Relaxed surfaces of BaNa2Te2 (P-3m1)

Miller indices refer to the conventional cell with roughly a = 5.1 Å, c = 8.2 Å. A slab's termination, or an adsorbate's site, needn't be the most stable one. Unless it was free, the lattice is the bulk crystal's, which may come from another functional.

A (0001) slab (2 Ba, 4 Na and 4 Te atoms), relaxed in r2SCAN:
10
Lattice="5.0735 0 0 -2.5368 4.3938 0 0 0 30.2472" pbc="T T F"
Na 0 2.929 8.031
Te 2.537 1.465 8.968
Ba 0 0 10.998
Te 0 2.929 12.994
Na 2.537 1.465 14.087
Na 0 2.929 16.16
Te 2.537 1.465 17.253
Ba 0 0 19.249
Te 0 2.929 21.279
Na 2.537 1.465 22.216

A (01-11) slab (4 Ba, 8 Na and 8 Te atoms), relaxed in r2SCAN:
20
Lattice="5.0735 0 0 -2.5368 9.3558 0 0 0 29.7038" pbc="T T F"
Na 2.537 5.276 8.063
Te 0 6.927 8.658
Ba 2.537 9.347 9.137
Te 2.537 2.431 9.359
Na 0 4.097 10.17
Na 0 7.287 11.76
Te 2.537 8.96 12.563
Ba 2.537 2.079 12.897
Te 0 4.516 13.276
Na 2.537 6.161 14.044
Na 0 0.03 15.659
Te 2.537 1.674 16.427
Ba 0 4.112 16.807
Te 2.537 6.586 17.141
Na 0 8.259 17.944
Na 2.537 2.093 19.534
Te 0 3.759 20.344
Ba 2.537 6.199 20.567
Te 0 8.619 21.046
Na 0 0.914 21.64

A (01-12) slab (5 Ba, 10 Na and 10 Te atoms), relaxed in r2SCAN:
25
Lattice="5.0735 0 0 0 12.0602 0 0 0 28.7447" pbc="T T F"
Te 2.537 2.347 7.978
Na 0 4.012 8.153
Ba 0 0.033 8.469
Na 0 8.017 8.795
Te 2.537 9.653 8.806
Te 0 5.66 10.834
Na 2.537 7.472 11.113
Ba 2.537 3.198 11.352
Na 2.537 11.008 11.61
Te 0 0.768 11.854
Te 2.537 8.822 13.923
Na 0 10.643 14.116
Ba 0 6.403 14.372
Na 0 2.164 14.628
Te 2.537 3.984 14.821
Te 0 12.038 16.89
Na 2.537 1.798 17.134
Ba 2.537 9.608 17.393
Na 2.537 5.334 17.632
Te 0 7.146 17.911
Te 2.537 3.153 19.939
Na 0 4.79 19.95
Ba 0 0.713 20.276
Na 0 8.794 20.591
Te 2.537 10.459 20.766

A (01-13) slab (6 Ba, 12 Na and 12 Te atoms), relaxed in r2SCAN:
30
Lattice="5.0735 0 0 -2.5368 15.5556 0 0 0 29.5976" pbc="T T F"
Na 0 4.022 8.005
Te 2.537 2.293 8.146
Ba 0 0.114 9.055
Te 0 13.301 9.846
Na 2.537 11.716 10.18
Te 0 6.008 10.412
Na 2.537 7.655 10.357
Ba 2.537 3.696 11.322
Te 0 1.407 12.27
Na 0 15.144 12.357
Na 0 11.598 12.53
Te 2.537 9.756 12.637
Ba 0 7.439 13.641
Te 2.537 5.183 14.567
Na 0 3.348 14.699
Na 2.537 15.268 14.899
Te 0 13.433 15.03
Ba 2.537 11.177 15.956
Te 0 8.86 16.96
Na 2.537 7.018 17.068
Na 2.537 3.472 17.241
Te 0 1.653 17.328
Ba 0 14.921 18.275
Na 0 10.961 19.24
Te 2.537 12.608 19.185
Na 0 6.9 19.418
Te 2.537 5.315 19.752
Ba 0 2.947 20.543
Te 2.537 0.767 21.451
Na 2.537 14.594 21.592
